Relaxed surfaces of SnHf2Ni9 (P-3m1)

Miller indices refer to the conventional cell with roughly a = 5.2 Å, c = 6.4 Å. A slab's termination, or an adsorbate's site, needn't be the most stable one. Unless it was free, the lattice is the bulk crystal's, which may come from another functional.

A (0001) slab (4 Hf, 18 Ni and 2 Sn atoms), relaxed in PBEsol with the first 8 atoms held:
24
Lattice="5.1986 0 0 -2.5993 4.5021 0 0 0 25.6229" pbc="T T F"
Ni 0 1.508 11.75
Hf 2.599 1.501 11.711
Ni -1.293 3.748 11.75
Ni 1.293 3.748 11.75
Sn 0 0 13.873
Ni 2.599 0 13.873
Ni -1.3 2.251 13.873
Ni 1.3 2.251 13.873
Sn 0 0 7.301
Ni 2.599 0.03 7.608
Ni 1.326 2.236 7.608
Ni 3.873 2.236 7.608
Ni 1.282 0.74 9.628
Ni 3.917 0.74 9.628
Ni 2.599 3.022 9.628
Hf 0 3.001 9.65
Ni 1.328 0.767 15.99
Ni 3.871 0.767 15.99
Ni 2.599 2.969 15.99
Hf 0 3.001 16.063
Ni 0 1.475 18.053
Hf 2.599 1.501 18.12
Ni -1.322 3.765 18.053
Ni 1.322 3.765 18.053

A (10-10) slab (12 Hf, 54 Ni and 6 Sn atoms), relaxed in PBEsol:
72
Lattice="5.1986 0 0 0 12.7466 0 0 0 28.5064" pbc="T T F"
Sn 0 12.721 7.509
Ni 2.599 12.535 7.8
Ni 1.282 10.581 8.336
Ni 3.917 10.581 8.336
Ni 1.303 4.336 8.41
Ni 3.896 4.336 8.41
Hf 2.599 2.191 8.889
Hf 2.599 8.461 8.95
Ni 0 2.084 9.041
Ni 0 8.473 9.071
Ni 1.271 6.401 9.747
Ni 3.928 6.401 9.747
Ni 1.294 0.052 9.807
Ni 3.904 0.052 9.807
Hf 0 4.209 10.512
Ni 2.599 4.239 10.495
Hf 0 10.575 10.503
Ni 2.599 10.591 10.465
Ni 1.33 2.128 11.236
Ni 3.869 2.128 11.236
Ni 1.322 8.499 11.24
Ni 3.877 8.499 11.24
Ni 0 0.014 12.007
Ni 0 6.388 12.022
Sn 2.599 6.365 11.968
Sn 2.599 12.725 12.033
Ni 1.305 4.254 12.768
Ni 3.893 4.254 12.768
Ni 1.291 10.62 12.764
Ni 3.908 10.62 12.764
Ni 2.599 2.126 13.514
Hf 0 2.169 13.481
Hf 0 8.531 13.498
Ni 2.599 8.498 13.506
Ni 1.313 6.371 14.243
Ni 3.886 6.371 14.243
Ni 1.287 0.002 14.264
Ni 3.912 0.002 14.264
Ni 0 4.248 14.992
Hf 2.599 4.205 15.025
Ni 0 10.622 15.001
Hf 2.599 10.589 15.009
Ni 1.294 2.119 15.738
Ni 3.905 2.119 15.738
Ni 1.309 8.5 15.742
Ni 3.89 8.5 15.742
Sn 0 0.008 16.538
Sn 0 6.395 16.473
Ni 2.599 6.359 16.499
Ni 2.599 12.732 16.484
Ni 1.27 4.245 17.27
Ni 3.929 4.245 17.27
Ni 1.278 10.621 17.266
Ni 3.921 10.621 17.266
Ni 0 2.135 18.012
Hf 2.599 2.164 17.994
Ni 0 8.529 18.041
Hf 2.599 8.545 18.004
Ni 1.305 6.322 18.699
Ni 3.894 6.322 18.699
Ni 1.328 12.719 18.759
Ni 3.87 12.719 18.759
Ni 2.599 10.647 19.435
Ni 2.599 4.29 19.465
Hf 0 4.183 19.617
Hf 0 10.659 19.557
Ni 1.297 2.037 20.097
Ni 3.902 2.037 20.097
Ni 1.318 8.539 20.17
Ni 3.881 8.539 20.17
Ni 0 6.584 20.706
Sn 2.599 6.399 20.998

A (10-11) slab (12 Hf, 54 Ni and 6 Sn atoms), relaxed in PBEsol:
72
Lattice="5.1986 0 0 0 15.6062 0 0 0 26.0316" pbc="T T F"
Ni 1.203 14.467 7.729
Ni 3.996 14.467 7.729
Hf 2.599 0.951 8.122
Ni 0 0.952 8.16
Hf 0 8.678 8.206
Ni 2.599 8.731 8.254
Ni 1.321 3.054 8.833
Ni 3.878 3.054 8.833
Ni 1.236 10.79 8.806
Ni 3.963 10.79 8.806
Sn 0 5.216 9.149
Sn 2.599 12.913 9.177
Ni 2.599 5.167 9.442
Ni 0 12.983 9.366
Ni 1.284 7.329 9.917
Ni 3.915 7.329 9.917
Ni 1.338 15.183 9.99
Ni 3.86 15.183 9.99
Hf 0 1.711 10.538
Hf 2.599 9.511 10.548
Ni 2.599 1.751 10.555
Ni 0 9.488 10.552
Ni 1.28 3.931 11.201
Ni 3.919 3.931 11.201
Ni 1.308 11.726 11.188
Ni 3.891 11.726 11.188
Ni 0 6.054 11.763
Hf 2.599 6.106 11.824
Ni 2.599 13.85 11.765
Hf 0 13.911 11.82
Ni 1.297 0.441 12.406
Ni 3.902 0.441 12.406
Ni 1.302 8.233 12.4
Ni 3.897 8.233 12.4
Ni 0 2.613 13.018
Sn 2.599 2.61 13.018
Sn 0 10.409 13.013
Ni 2.599 10.406 13.014
Ni 1.297 4.786 13.631
Ni 3.901 4.786 13.631
Ni 1.302 12.578 13.625
Ni 3.896 12.578 13.625
Hf 0 6.913 14.208
Hf 2.599 14.714 14.212
Ni 2.599 6.965 14.269
Ni 0 14.775 14.267
Ni 1.292 1.292 14.844
Ni 3.907 1.292 14.844
Ni 1.319 9.088 14.831
Ni 3.879 9.088 14.831
Hf 0 3.508 15.484
Ni 2.599 3.531 15.48
Ni 0 11.268 15.476
Hf 2.599 11.308 15.494
Ni 1.261 13.442 16.041
Ni 3.938 13.442 16.041
Ni 1.315 5.69 16.115
Ni 3.883 5.69 16.115
Ni 0 7.852 16.59
Ni 2.599 0.036 16.665
Sn 0 0.106 16.854
Sn 2.599 7.803 16.882
Ni 1.363 2.229 17.226
Ni 3.835 2.229 17.226
Ni 1.278 9.965 17.198
Ni 3.92 9.965 17.198
Ni 0 4.288 17.777
Hf 2.599 4.341 17.826
Hf 0 12.068 17.91
Ni 2.599 12.066 17.871
Ni 1.396 14.158 18.303
Ni 3.802 14.158 18.303
